Relaxed surfaces of NbMn2S6 (C2/m)

Miller indices refer to the conventional cell with roughly a = 5.8 Å, b = 10.1 Å, c = 6.2 Å, beta = 108.2°. A slab's termination, or an adsorbate's site, needn't be the most stable one. Unless it was free, the lattice is the bulk crystal's, which may come from another functional.

A (110) slab (12 Mn, 6 Nb and 36 S atoms), relaxed in r2SCAN+rVV10 with the first 18 atoms held:
54
Lattice="5.7419 0 0 1.8624 12.2918 0 0 0 28.4811" pbc="T T F"
S 3.875 4.815 12.188
S 4.807 10.961 12.188
Mn 5.738 3.48 12.641
Mn 6.67 9.626 12.641
S 1.861 2.095 12.928
S 2.792 8.241 12.928
S 0.852 5.274 13.871
S 1.784 11.419 13.871
Nb 2.867 3.915 14.241
Nb 3.799 10.061 14.241
S 4.882 2.557 14.61
S 5.813 8.703 14.61
S 3.874 5.736 15.553
S 4.805 11.882 15.553
Mn 5.738 4.35 15.84
Mn 6.669 10.496 15.84
S 1.859 3.015 16.293
S 2.791 9.161 16.293
S 1.171 3.513 7.332
S 2.102 9.659 7.332
S 4.562 0.825 7.971
S 5.493 6.971 7.971
Mn 2.864 2.281 8.118
Mn 3.795 8.427 8.118
Nb 5.744 2.491 9.079
S 3.854 4.045 9.119
Nb 6.675 8.636 9.079
S 4.785 10.191 9.119
S 1.893 1.203 9.866
S 2.824 7.348 9.866
S 0.971 4.326 10.718
S 1.902 10.472 10.718
Mn 2.867 3.059 11.088
Mn 3.798 9.205 11.088
S 4.765 1.776 11.401
S 5.696 7.922 11.401
S 0.97 6.054 17.08
S 1.901 12.2 17.08
Mn 2.868 4.772 17.393
Mn 3.799 10.918 17.393
S 4.764 3.505 17.763
S 5.695 9.651 17.763
S 2.911 0.483 18.615
S 3.842 6.628 18.615
S 1.881 3.786 19.362
Nb 5.733 5.34 19.402
S 2.812 9.932 19.362
Nb 6.664 11.486 19.402
Mn 2.871 5.55 20.364
Mn 3.802 11.696 20.364
S 0.242 0.86 20.51
S 1.173 7.006 20.51
S 4.564 4.318 21.149
S 5.495 10.463 21.149

A (26-1) slab (16 Mn, 8 Nb and 48 S atoms), relaxed in r2SCAN+rVV10 with the first 30 atoms held:
72
Lattice="9.9439 0 0 -1.745 11.9035 0 0 0 27.0385" pbc="T T F"
Mn 1.568 11.417 11.373
Mn 4.883 11.417 11.374
Nb 8.197 11.417 11.374
S -0.132 4.023 11.681
S 3.357 4.027 11.681
S 6.584 4.014 11.832
S 4.97 0.844 12.346
S 1.743 0.835 12.497
S 8.198 0.831 12.497
Nb 1.612 5.344 12.804
Mn 4.927 5.344 12.804
Mn 8.241 5.344 12.804
S 1.481 9.853 13.111
S 4.97 9.857 13.111
S 8.197 9.844 13.262
S 6.584 6.674 13.776
S -0.133 6.661 13.927
S 3.356 6.666 13.927
Mn -0.09 11.174 14.235
Nb 3.225 11.174 14.234
Mn 6.54 11.174 14.234
S 4.839 3.779 14.542
S 8.328 3.784 14.542
S 1.611 3.771 14.693
S -0.002 0.601 15.206
S 3.225 0.588 15.357
S 6.714 0.592 15.358
Mn -0.046 5.101 15.664
Mn 3.268 5.101 15.665
Nb 6.583 5.101 15.665
S 1.524 11.085 7.064
S 4.926 11.101 7.063
S 8.197 11.104 7.17
S 4.89 4.884 8.496
S 8.279 4.867 8.492
Nb 3.222 11.55 8.549
Mn -0.113 11.851 8.513
Mn 6.565 11.854 8.515
S 1.614 4.879 8.609
S 0.001 1.267 9.59
S 3.322 1.146 9.66
S 6.619 1.146 9.661
Mn -0.032 5.669 9.92
Mn 3.252 5.666 9.926
Nb 6.592 5.43 9.963
S 3.227 10.038 10.347
S -0.05 10.13 10.258
S 6.5 10.125 10.259
S 4.922 6.932 11.036
S 8.243 6.94 11.033
S 1.608 7.008 10.956
S -0.086 9.587 16.003
S 6.538 9.579 16.006
S 3.229 9.511 16.083
S 1.609 6.48 16.691
S 4.886 6.389 16.78
S 8.28 6.393 16.778
Mn 4.868 10.85 17.119
Mn 1.585 10.853 17.112
Nb 8.188 11.089 17.076
S 6.581 3.348 17.449
S -0.037 3.469 17.377
S 3.26 3.469 17.379
S 3.223 11.64 18.43
Mn 4.949 4.668 18.526
Mn 8.216 4.665 18.524
Nb 1.615 4.969 18.49
S -0.053 11.635 18.542
S 6.501 11.652 18.546
S 6.584 5.418 19.867
S -0.089 5.419 19.976
S 3.313 5.434 19.975

A (130) slab (16 Mn, 8 Nb and 48 S atoms), relaxed in r2SCAN+rVV10 with the first 36 atoms held:
72
Lattice="9.9439 0 0 3.2262 12.0062 0 0 0 24.8424" pbc="T T F"
S 3.357 5.347 10.226
S 9.812 5.343 10.227
S 11.425 11.346 10.227
S 4.97 11.351 10.226
S 6.584 5.371 10.376
S 8.197 11.374 10.376
Mn 3.313 0.891 11.003
Mn 6.628 0.891 11.003
Nb 9.942 0.891 11.003
Mn 4.927 6.894 11.003
Mn 8.241 6.894 11.003
Nb 11.556 6.894 11.003
S 4.97 2.414 11.63
S 6.584 8.417 11.63
S 1.743 2.442 11.779
S 8.198 2.438 11.78
S 3.356 8.445 11.779
S 9.811 8.441 11.78
S 4.839 5.789 13.063
S 8.328 5.793 13.062
S 6.452 11.792 13.063
S 9.941 11.796 13.062
S 1.611 5.817 13.212
S 3.224 11.82 13.212
Mn 1.655 1.337 13.84
Nb 4.97 1.337 13.839
Mn 8.285 1.337 13.839
Mn 3.268 7.34 13.84
Nb 6.583 7.34 13.839
Mn 9.898 7.34 13.839
S 9.942 2.86 14.467
S 11.555 8.863 14.467
S 3.225 2.883 14.616
S 6.714 2.888 14.615
S 4.838 8.886 14.616
S 8.327 8.891 14.615
S 4.885 5.429 6.937
S 8.277 5.462 6.923
S 6.498 11.432 6.937
S 9.89 11.466 6.923
S 1.611 5.477 7.042
S 3.224 11.48 7.042
Mn 1.638 0.546 8.137
Mn 8.302 0.552 8.137
Mn 3.251 6.549 8.137
Mn 9.916 6.555 8.137
Nb 4.963 0.317 8.23
Nb 6.576 6.321 8.23
S 9.946 2.1 8.829
S 11.559 8.103 8.829
S 3.311 2.037 8.915
S 6.63 2.037 8.921
S 4.924 8.04 8.915
S 8.243 8.04 8.921
S 1.657 0.191 15.927
S 8.283 0.191 15.921
S 3.271 6.194 15.927
S 9.896 6.194 15.921
S 4.966 0.128 16.014
S 6.579 6.131 16.014
Nb 9.949 1.91 16.612
Nb 11.562 7.913 16.612
Mn 3.33 1.682 16.706
Mn 6.61 1.676 16.705
Mn 4.943 7.685 16.706
Mn 8.223 7.679 16.705
S 4.971 2.754 17.801
S 6.584 8.757 17.801
S 1.697 2.802 17.905
S 8.248 2.768 17.92
S 3.31 8.805 17.905
S 9.861 8.771 17.92

A (11-1) slab (12 Mn, 6 Nb and 36 S atoms), relaxed in r2SCAN+rVV10 with the first 22 atoms held:
54
Lattice="5.7419 0 0 1.8648 13.6308 0 0 0 27.8597" pbc="T T F"
S 2.794 1.546 11.716
S 6.598 8.362 11.716
S 1.938 4.734 11.817
S 5.741 11.55 11.817
Mn 0.93 2.732 12.488
Mn 4.733 9.547 12.488
S 4.809 3.999 13.105
S 2.87 10.815 13.105
S 5.816 0.691 13.236
S 3.877 7.506 13.236
Nb 3.801 1.915 13.93
Nb 1.862 8.73 13.93
S 1.786 3.14 14.623
S 5.589 9.955 14.623
S 6.596 6.646 14.754
S 4.658 13.462 14.754
Mn 0.93 1.098 15.372
Mn 4.733 7.914 15.372
S 3.725 5.911 16.043
S 1.787 12.727 16.043
S 4.808 2.284 16.143
S 2.869 9.099 16.143
S 5.524 4.136 7.38
S 3.586 10.951 7.38
Mn 3.815 5.081 8.456
Mn 1.876 11.896 8.456
S 2.124 6.529 8.711
S 5.927 13.344 8.711
S 2.816 3.11 8.948
S 6.619 9.925 8.948
Nb 0.946 4.632 9.344
Nb 4.749 11.447 9.344
S 5.705 2.43 10.418
S 4.778 5.653 10.428
S 3.766 9.246 10.418
S 2.839 12.469 10.428
Mn 3.796 3.541 11.111
Mn 1.857 10.357 11.111
Mn 3.806 0.289 16.749
Mn 1.868 7.104 16.749
S 1.897 1.4 17.441
S 0.885 4.992 17.431
S 5.7 8.215 17.441
S 4.689 11.808 17.431
Nb 4.718 6.014 18.515
Nb 2.779 12.829 18.515
S 4.786 0.72 18.912
S 2.848 7.536 18.912
S 3.54 4.117 19.148
S 1.601 10.932 19.148
Mn 1.849 5.565 19.404
Mn 5.652 12.38 19.404
S 5.881 6.51 20.48
S 3.942 13.325 20.48

A (021) slab (12 Mn, 6 Nb and 36 S atoms), relaxed in r2SCAN+rVV10 with the first 22 atoms held:
54
Lattice="5.7407 0 0 -2.0151 15.479 0 0 0 26.8841" pbc="T T F"
S 4.733 2.741 11.201
S 3.725 10.48 11.201
S -0.152 5.85 11.873
S -1.16 13.589 11.873
Mn 0.855 3.763 12.172
Mn -0.152 11.502 12.172
S 1.712 1.616 12.535
S 0.704 9.355 12.535
S 2.718 4.897 13.009
S 1.711 12.637 13.009
Nb 3.726 2.698 13.442
Nb 2.718 10.437 13.442
S 4.733 0.498 13.875
S 3.725 8.237 13.875
S -0.001 3.779 14.349
S -1.009 11.519 14.349
Mn 0.855 1.632 14.712
Mn -0.152 9.372 14.712
S 0.855 7.285 15.011
S -0.153 15.024 15.011
S 2.718 2.655 15.684
S 1.711 10.394 15.684
S 2.006 6.08 7.405
S 0.999 13.819 7.405
Mn 3.715 6.811 8.638
Mn 2.708 14.551 8.638
S 4.709 4.78 8.758
S 3.702 12.519 8.758
S 0.678 0.445 9.145
S -0.329 8.184 9.145
Nb 0.842 6.199 9.425
Nb -0.166 13.939 9.425
S 1.827 3.837 10.079
S 0.819 11.577 10.079
S 2.747 7.013 10.684
S 1.74 14.752 10.684
Mn 3.732 4.811 10.965
Mn 2.724 12.55 10.965
Mn 3.719 0.584 15.919
Mn 2.712 8.324 15.919
S 3.696 6.122 16.2
S 2.689 13.862 16.2
S -0.116 1.558 16.805
S -1.124 9.297 16.805
Nb -0.139 6.935 17.46
Nb -1.146 14.675 17.46
S 1.032 4.95 17.739
S 0.024 12.69 17.739
S 2.742 0.615 18.126
S 1.734 8.355 18.126
Mn 2.728 6.323 18.246
Mn 1.721 14.063 18.246
S 4.437 7.055 19.479
S 3.43 14.794 19.479

A (11-2) slab (16 Mn, 8 Nb and 48 S atoms), relaxed in r2SCAN+rVV10 with the first 28 atoms held:
72
Lattice="5.7419 0 0 1.8672 20.4516 0 0 0 25.7234" pbc="T T F"
S 4.81 5.573 10.698
S 5.744 15.799 10.698
S 6.599 10.113 11.285
S 7.532 20.339 11.285
Nb 0.931 2.125 11.42
Nb 1.865 12.351 11.42
S 1.939 4.362 11.555
S 2.873 14.588 11.555
S 3.728 8.903 12.142
S 4.661 19.128 12.142
Mn 3.802 0.775 12.381
Mn 4.736 11.001 12.381
S 4.658 2.941 12.567
S 5.592 13.167 12.567
S 1.008 7.484 13.157
S 1.941 17.71 13.157
Mn 1.864 9.65 13.342
Mn 2.797 19.876 13.342
S 1.938 1.523 13.582
S 2.872 11.749 13.582
S 3.727 6.063 14.169
S 4.66 16.289 14.169
Nb 4.735 8.3 14.303
Nb 5.668 18.526 14.303
S 4.809 0.312 14.438
S 5.742 10.538 14.438
S 0.856 4.852 15.025
S 1.789 15.078 15.025
S 2.66 6.957 6.424
S 3.594 17.182 6.424
S 5.696 5.343 7.406
S 6.63 15.568 7.406
Mn 0.944 7.348 7.8
Mn 1.878 17.573 7.799
S 2.836 4.104 8.448
Nb 3.817 6.54 8.402
S 3.769 14.329 8.448
Nb 4.751 16.766 8.402
S 4.988 8.536 8.646
S 5.922 18.762 8.645
S 5.672 2.755 9.254
S 6.605 12.981 9.254
Mn 0.933 4.827 9.544
Mn 1.867 15.053 9.544
S 1.915 7.016 9.831
S 2.848 17.242 9.831
S 2.935 1.318 10.263
S 3.868 11.544 10.263
Mn 3.808 3.503 10.456
Mn 4.742 13.729 10.456
Mn 1.858 6.923 15.267
Mn 2.791 17.148 15.267
S 2.731 9.107 15.461
S 3.665 19.333 15.461
S 3.751 3.41 15.892
S 4.685 13.635 15.892
Mn 4.733 5.598 16.18
Mn 5.666 15.824 16.18
S 5.736 7.67 16.47
S 6.669 17.896 16.47
S 0.678 1.89 17.078
S 1.611 12.115 17.077
Nb 1.849 3.885 17.322
S 2.83 6.322 17.275
Nb 2.782 14.111 17.322
S 3.763 16.547 17.275
Mn 4.721 3.078 17.924
Mn 5.655 13.303 17.924
S 5.712 5.083 18.317
S 6.645 15.308 18.318
S 3.005 3.469 19.3
S 3.939 13.694 19.3

A (13-1) slab (20 Mn, 10 Nb and 60 S atoms), relaxed in r2SCAN+rVV10 with the first 48 atoms held:
90
Lattice="9.9439 0 0 3.2276 12.4789 0 0 0 31.216" pbc="T T F"
S 3.357 2.538 12.849
S 9.812 2.533 12.847
S 1.612 5.526 12.766
S 6.453 8.773 12.847
S 9.942 8.777 12.849
S 8.198 11.766 12.766
S 4.839 5.479 12.91
S 8.328 5.484 12.911
S 4.97 11.723 12.911
S 11.425 11.719 12.91
S 6.584 2.491 12.993
S 3.226 8.73 12.993
Nb 1.612 3.562 14.244
Mn 4.927 3.562 14.243
Mn 8.241 3.562 14.244
Mn 4.883 9.802 14.244
Nb 8.197 9.802 14.244
Mn 11.512 9.802 14.243
S 6.584 4.634 15.495
S 3.225 10.873 15.495
S 4.839 1.641 15.576
S 8.328 1.646 15.577
S 3.356 4.591 15.64
S 9.811 4.587 15.639
S 4.97 7.885 15.577
S 11.425 7.881 15.576
S 6.453 10.826 15.639
S 9.942 10.831 15.64
S 1.611 1.598 15.721
S 8.197 7.838 15.721
Mn 3.268 2.67 16.973
Nb 6.583 2.67 16.972
Mn 9.898 2.67 16.972
Nb 3.225 8.909 16.972
Mn 6.54 8.91 16.972
Mn 9.854 8.909 16.973
S 1.611 3.742 18.223
S 8.197 9.981 18.223
S 9.81 0.749 18.305
S 3.355 0.753 18.306
S 6.452 6.988 18.305
S 9.941 6.993 18.306
S 4.838 3.694 18.367
S 8.327 3.699 18.369
S 4.969 9.938 18.369
S 11.424 9.934 18.367
S 6.582 0.706 18.45
S 3.224 6.946 18.45
S 6.513 11.4 7.229
S 9.884 11.401 7.234
S 3.225 11.453 7.291
Nb 8.196 11.478 8.82
Mn 4.871 11.806 8.781
Mn 11.527 11.804 8.786
S 1.614 4.021 10.02
S 4.917 4.065 9.954
S 8.25 4.077 9.95
S 4.952 9.655 10.107
S 11.445 9.658 10.111
S 3.316 0.209 10.216
S 6.624 0.209 10.217
S 9.945 0.336 10.177
S 8.195 9.593 10.201
Nb 3.233 10.682 11.312
Nb 6.584 4.317 11.542
Mn 3.249 4.46 11.491
Mn 9.918 4.463 11.489
Mn 6.521 10.724 11.528
Mn 9.875 10.723 11.528
Mn 4.906 1.748 19.688
Mn 8.26 1.747 19.688
Mn 4.863 8.008 19.727
Mn 11.531 8.012 19.725
Nb 8.196 8.155 19.674
Nb 1.605 1.789 19.904
S 6.585 2.879 21.015
S 4.836 12.135 21.039
S 8.157 12.264 20.999
S 11.465 12.263 21.001
S 3.335 2.814 21.105
S 9.829 2.817 21.108
S 3.223 8.451 21.196
S 6.53 8.395 21.266
S 9.864 8.407 21.262
Mn 3.254 0.667 22.43
Mn 9.91 0.666 22.435
Nb 6.585 0.994 22.397
S 1.612 1.025 23.924
S 4.896 1.067 23.983
S 8.268 1.072 23.987

A (010) slab (12 Mn, 6 Nb and 36 S atoms), relaxed in r2SCAN+rVV10 with the first 18 atoms held:
54
Lattice="5.7407 0 0 -2.0151 11.8608 0 0 0 28.2162" pbc="T T F"
S 1.863 1.407 12.363
S 0 4.523 12.363
S 3.726 7.338 12.363
S 1.862 10.453 12.363
Mn 0 0 12.45
Mn 1.863 5.93 12.45
Nb 2.87 0 14.108
S 4.884 1.412 14.108
S 2.719 4.518 14.108
Nb -1.008 5.93 14.108
S 1.006 7.342 14.108
S -1.159 10.449 14.108
Mn 0 0 15.766
Mn 1.863 5.93 15.766
S 1.863 1.407 15.853
S 0 4.523 15.853
S 3.726 7.338 15.853
S 1.862 10.453 15.853
S 4.568 1.363 7.276
S 3.036 4.567 7.276
S 0.69 7.294 7.276
S -0.842 10.498 7.276
Mn 2.87 0 7.776
Mn -1.008 5.93 7.776
Nb 0 0 8.755
Nb 1.863 5.93 8.755
S 1.892 1.474 9.187
S -0.029 4.456 9.187
S 3.755 7.405 9.187
S 1.834 10.387 9.187
Mn 2.87 0 10.842
S 4.766 1.32 10.813
S 2.838 4.61 10.813
Mn -1.008 5.93 10.842
S 0.888 7.25 10.813
S -1.04 10.541 10.813
Mn 2.87 0 17.374
S 4.766 1.32 17.403
S 2.838 4.61 17.403
Mn -1.008 5.93 17.374
S 0.888 7.25 17.403
S -1.04 10.541 17.403
S 1.892 1.474 19.03
S -0.029 4.456 19.03
S 3.755 7.405 19.03
S 1.834 10.387 19.03
Nb 0 0 19.462
Nb 1.863 5.93 19.462
Mn 2.87 0 20.44
Mn -1.008 5.93 20.44
S 4.568 1.363 20.94
S 3.036 4.567 20.94
S 0.69 7.294 20.94
S -0.842 10.498 20.94

A (40-1) slab (16 Mn, 8 Nb and 48 S atoms), relaxed in r2SCAN+rVV10 with the first 30 atoms held:
72
Lattice="9.9459 0 0 -4.973 11.8916 0 0 0 27.0118" pbc="T T F"
Mn 1.658 0.619 11.359
Nb 4.973 0.619 11.359
Mn 8.288 0.619 11.359
S -3.228 8 11.684
S 3.228 8 11.684
S 0 8.015 11.834
S 4.973 11.164 12.314
S -1.745 11.18 12.465
S 1.745 11.18 12.465
Mn -1.658 6.668 12.79
Mn 1.658 6.668 12.79
Nb 4.973 6.668 12.79
S 1.745 2.157 13.116
S 8.201 2.157 13.116
S 4.973 2.172 13.266
S 0 5.322 13.746
S 3.228 5.337 13.896
S 6.718 5.337 13.896
Nb 0 0.826 14.222
Mn 3.315 0.826 14.222
Mn 6.631 0.826 14.222
S -1.745 8.206 14.547
S 1.745 8.206 14.547
S 4.973 8.221 14.697
S 0 11.371 15.177
S -3.228 11.386 15.327
S 3.228 11.386 15.327
Nb 0 6.875 15.653
Mn 3.315 6.875 15.653
Mn 6.631 6.875 15.653
S 1.701 0.989 7.052
S 4.973 0.959 7.149
S 8.245 0.989 7.052
Mn 3.337 0.209 8.492
Mn 6.609 0.209 8.492
Nb 0 0.514 8.533
S -1.7 7.169 8.476
S 1.7 7.169 8.476
S 4.973 7.196 8.609
S 0 10.775 9.556
S -3.327 10.894 9.628
S 3.327 10.894 9.628
Mn 3.333 6.373 9.906
Mn 6.613 6.373 9.906
Nb 0 6.627 9.942
S 3.275 1.918 10.257
S 6.671 1.918 10.257
S 0 2.01 10.346
S 4.973 5.018 10.924
S -1.657 5.104 11.001
S 1.657 5.104 11.001
S 3.316 2.39 16.011
S 6.63 2.39 16.011
S 0 2.476 16.088
S 4.973 5.484 16.665
S -1.698 5.575 16.755
S 1.698 5.575 16.755
Nb 4.973 0.866 17.07
Mn 1.64 1.12 17.106
Mn 8.306 1.12 17.106
S -3.326 8.491 17.385
S 3.326 8.491 17.385
S 0 8.61 17.457
S 0 0.297 18.402
S 3.273 0.324 18.536
S 6.673 0.324 18.536
Nb 4.973 6.98 18.479
Mn -1.636 7.283 18.519
Mn 1.636 7.283 18.519
S 0 6.532 19.862
S 3.272 6.504 19.96
S 6.674 6.504 19.96
